Relaxed structures: P4/mbm KAlF4(001) on P41212 TeO2(100)

3 cells of KAlF4(001) on 2 of TeO2(100), with [100] along [010]; the film is strained by +1.7% and −4.1% in the plane and +0.8% along its normal. The learned potential PET-MAD placed the film on the substrate, for up to three pairs of terminations. DFT then relaxed up to 6 Å on each side of the interface, with the rest of the substrate held and the rest of the film rigid, and the same atoms of each slab alone.

The interface (18 Al, 72 F, 18 K, 64 O and 32 Te atoms), relaxed in r2SCAN+rVV10:
204
Lattice="4.7759 0 0 0 15.2001 0 0 0 51.2" pbc="T T F"
Te 4.676 7.51 6.772
Te 4.676 15.11 6.772
O 3.181 6.397 6.947
O 3.181 13.997 6.947
O 4.06 1.507 7.509
O 4.06 9.107 7.509
O 1.652 4.142 7.743
O 1.652 11.742 7.743
O 0.884 6.99 8.331
O 0.884 14.59 8.331
Te 2.242 5.553 8.728
Te 2.242 13.153 8.728
Te 2.477 2.028 8.981
Te 2.477 9.628 8.981
O 3.623 3.411 9.565
O 3.623 11.011 9.565
O 3.119 0.584 10.07
O 3.119 8.184 10.07
O 0.723 5.252 10.163
O 0.723 12.852 10.163
O 1.242 2.409 10.626
O 1.242 10.009 10.626
Te 0.116 3.823 11.231
Te 0.116 11.423 11.231
Te 4.643 0.014 11.392
Te 4.643 7.615 11.392
O 3.517 6.19 11.941
O 3.517 13.79 11.941
O 1.731 4.289 12.492
O 1.731 11.889 12.492
O 4.119 1.411 12.569
O 4.119 9.011 12.569
O 1.155 7.111 13.068
O 1.155 14.711 13.068
Te 2.279 5.7 13.615
Te 2.279 13.3 13.615
Te 2.497 1.9 13.833
Te 2.497 9.5 13.833
O 3.62 3.311 14.381
O 3.62 10.911 14.381
O 0.656 5.211 14.879
O 0.656 12.811 14.879
O 3.044 0.489 14.957
O 3.044 8.089 14.957
O 1.233 2.389 15.456
O 1.233 9.989 15.456
Te 0.109 3.8 16.003
Te 0.109 11.4 16.003
Te 4.667 0 16.221
Te 4.667 7.6 16.221
O 3.543 6.189 16.768
O 3.543 13.789 16.768
O 4.119 1.411 17.345
O 1.731 4.289 17.267
O 4.119 9.011 17.345
O 1.731 11.889 17.267
O 1.155 7.111 17.843
O 1.155 14.711 17.843
Te 2.279 5.7 18.391
Te 2.279 13.3 18.391
Te 2.497 1.9 18.609
Te 2.497 9.5 18.609
O 3.62 3.311 19.157
O 3.62 10.911 19.157
O 3.044 0.489 19.733
O 0.656 5.211 19.655
O 3.044 8.089 19.733
O 0.656 12.811 19.655
O 1.256 2.409 20.245
O 1.246 9.973 20.291
Te 0.093 3.789 20.777
Te 4.721 0.038 20.924
Te 0.173 11.431 20.855
Te 4.572 7.62 21.074
O 3.328 6.256 21.598
O 3.633 13.83 21.585
O 4.153 1.489 21.996
O 1.669 12.037 22.101
O 1.67 4.275 22.159
O 4.04 9.037 22.157
O 1.265 14.859 22.485
O 0.888 6.973 22.822
Te 2.217 5.727 23.204
Te 2.385 13.496 23.193
Te 2.483 1.679 23.338
Te 2.627 9.631 23.598
O 4.113 10.885 23.95
O 3.65 3.046 24.128
O 3.152 0.168 24.187
O 0.67 13.311 24.626
O 3.003 8.277 24.734
O 1.288 1.798 25.039
O 0.914 4.639 24.997
O 1.772 10.835 25.197
Te 0.182 11.753 25.506
Te 0.106 3.11 25.648
K 2.216 15.059 26.764
K 2.391 5.403 27.042
K 2.529 9.447 27.136
F 4.662 0.14 27.645
F 1.707 12.53 27.626
F 1.768 2.708 27.717
F 4.756 5.186 27.949
F 0.097 10.059 27.873
F 1.599 7.467 28.083
F 3.517 13.609 29.05
F 2.913 0.935 29.191
F 2.978 11.042 29.239
F 3.555 3.468 29.288
F 3.533 8.522 29.41
Al 2.055 12.611 29.399
Al 4.433 15.161 29.389
Al 2.05 2.483 29.488
F 1.158 14.175 29.529
F 2.966 5.981 29.56
Al 4.485 10.09 29.601
F 0.539 1.523 29.688
Al 4.473 4.981 29.675
F 1.212 4.043 29.836
Al 2.025 7.522 29.758
F 0.571 11.66 29.789
F 1.182 9.115 29.976
F 0.552 6.527 30.143
F 4.216 15.008 31.144
F 2.298 2.32 31.245
F 2.348 12.646 31.155
F 4.185 10.097 31.334
F 4.226 4.737 31.401
F 2.322 7.529 31.474
K 4.46 2.38 32.659
K 2.071 4.913 32.66
K 4.46 7.446 32.659
K 2.071 9.98 32.66
K 4.46 12.513 32.659
K 2.071 15.047 32.66
F 2.074 2.38 33.971
F 4.458 4.912 33.971
F 2.074 7.447 33.971
F 4.458 9.979 33.971
F 2.074 12.514 33.971
F 4.458 15.046 33.971
F 2.94 0.796 35.747
F 0.552 1.429 35.746
Al 2.071 2.38 35.746
F 3.589 3.331 35.748
F 1.201 3.961 35.748
Al 4.459 4.913 35.746
F 2.94 5.863 35.747
F 0.552 6.496 35.746
Al 2.071 7.446 35.746
F 3.589 8.398 35.748
F 1.201 9.028 35.748
Al 4.459 9.98 35.746
F 2.94 10.93 35.747
F 0.552 11.563 35.746
Al 2.071 12.513 35.746
F 3.589 13.465 35.748
F 1.201 14.095 35.748
Al 4.459 15.047 35.746
F 2.07 2.379 37.521
F 4.46 4.915 37.521
F 2.07 7.445 37.521
F 4.46 9.982 37.521
F 2.07 12.512 37.521
F 4.46 15.049 37.521
K 4.46 2.38 38.833
K 2.071 4.913 38.834
K 4.46 7.446 38.833
K 2.071 9.98 38.834
K 4.46 12.513 38.833
K 2.071 15.047 38.834
F 2.06 2.388 40.149
F 2.06 7.455 40.149
F 2.06 12.522 40.149
F 4.462 4.903 40.162
F 4.462 9.97 40.162
F 4.462 15.037 40.162
F 2.939 0.802 41.902
F 0.543 1.428 41.931
Al 2.065 2.374 41.919
F 3.584 3.323 41.934
F 1.186 3.944 41.94
Al 4.452 4.909 41.941
F 2.939 5.869 41.902
F 0.543 6.495 41.931
Al 2.065 7.441 41.919
F 3.584 8.39 41.934
F 1.186 9.01 41.94
Al 4.452 9.976 41.941
F 2.939 10.936 41.902
F 0.543 11.561 41.931
Al 2.065 12.508 41.919
F 3.584 13.457 41.934
F 1.186 14.077 41.94
Al 4.452 15.043 41.941
F 2.073 2.359 43.698
F 4.44 4.918 43.718
F 2.073 7.426 43.698
F 4.44 9.985 43.718
F 2.073 12.493 43.698
F 4.44 15.051 43.718
K 4.46 2.385 44.41
K 4.46 7.451 44.41
K 4.46 12.518 44.41

The strained slab of P4/mbm KAlF4(001) alone (18 Al, 72 F and 18 K atoms), relaxed in r2SCAN+rVV10:
108
Lattice="4.7759 0 0 0 15.2001 0 0 0 30.72" pbc="T T F"
K 2.122 4.852 6.727
K 2.121 9.919 6.728
K 2.122 14.985 6.728
F 4.522 0.054 7.421
F 1.878 2.318 7.4
F 4.522 5.124 7.421
F 1.878 7.384 7.401
F 4.521 10.191 7.421
F 1.879 12.452 7.403
F 3.53 3.4 8.953
F 3.53 8.466 8.952
F 3.53 13.533 8.956
F 2.904 0.831 9.175
Al 2.033 2.413 9.159
F 1.165 4 9.171
Al 4.43 4.956 9.183
F 2.904 5.897 9.178
Al 2.034 7.48 9.16
F 1.165 9.066 9.171
Al 4.43 10.023 9.183
F 2.904 10.964 9.178
Al 2.034 12.546 9.162
F 1.165 14.133 9.175
Al 4.43 15.09 9.184
F 0.523 1.461 9.422
F 0.524 6.527 9.424
F 0.524 11.594 9.425
F 2.189 2.502 10.926
F 4.358 4.793 10.943
F 2.189 7.57 10.927
F 4.358 9.859 10.943
F 2.189 12.635 10.928
F 4.357 14.929 10.944
K 4.467 2.376 12.261
K 2.079 4.91 12.262
K 4.467 7.443 12.261
K 2.079 9.977 12.262
K 4.467 12.51 12.261
K 2.079 15.043 12.262
F 2.081 2.377 13.573
F 4.465 4.909 13.573
F 2.081 7.444 13.573
F 4.465 9.976 13.573
F 2.081 12.511 13.573
F 4.465 15.043 13.573
F 2.947 0.793 15.348
F 0.56 1.426 15.348
Al 2.079 2.376 15.348
F 3.596 3.328 15.35
F 1.208 3.958 15.349
Al 4.466 4.91 15.348
F 2.947 5.86 15.348
F 0.56 6.493 15.348
Al 2.079 7.443 15.348
F 3.596 8.395 15.35
F 1.208 9.025 15.349
Al 4.466 9.977 15.348
F 2.947 10.927 15.348
F 0.56 11.56 15.348
Al 2.079 12.51 15.348
F 3.596 13.462 15.35
F 1.208 14.092 15.349
Al 4.466 15.044 15.348
F 2.077 2.376 17.123
F 4.467 4.912 17.123
F 2.077 7.442 17.123
F 4.467 9.979 17.123
F 2.077 12.509 17.123
F 4.467 15.046 17.123
K 4.467 2.376 18.435
K 2.079 4.91 18.436
K 4.467 7.443 18.435
K 2.079 9.977 18.436
K 4.467 12.51 18.435
K 2.079 15.043 18.436
F 2.067 2.385 19.751
F 4.469 4.9 19.764
F 2.067 7.452 19.751
F 4.469 9.967 19.764
F 2.067 12.519 19.751
F 4.469 15.033 19.764
F 2.946 0.799 21.504
F 0.55 1.425 21.533
Al 2.072 2.371 21.52
F 3.591 3.32 21.535
F 1.193 3.941 21.542
Al 4.459 4.906 21.543
F 2.946 5.866 21.504
F 0.55 6.492 21.533
Al 2.072 7.438 21.52
F 3.591 8.387 21.535
F 1.193 9.007 21.542
Al 4.459 9.973 21.543
F 2.946 10.933 21.504
F 0.55 11.558 21.533
Al 2.072 12.505 21.52
F 3.591 13.454 21.535
F 1.193 14.074 21.542
Al 4.459 15.039 21.543
F 2.08 2.356 23.3
F 4.447 4.915 23.32
F 2.08 7.423 23.3
F 4.447 9.982 23.32
F 2.08 12.49 23.3
F 4.447 15.048 23.32
K 4.467 2.382 24.012
K 4.467 7.448 24.012
K 4.467 12.515 24.012
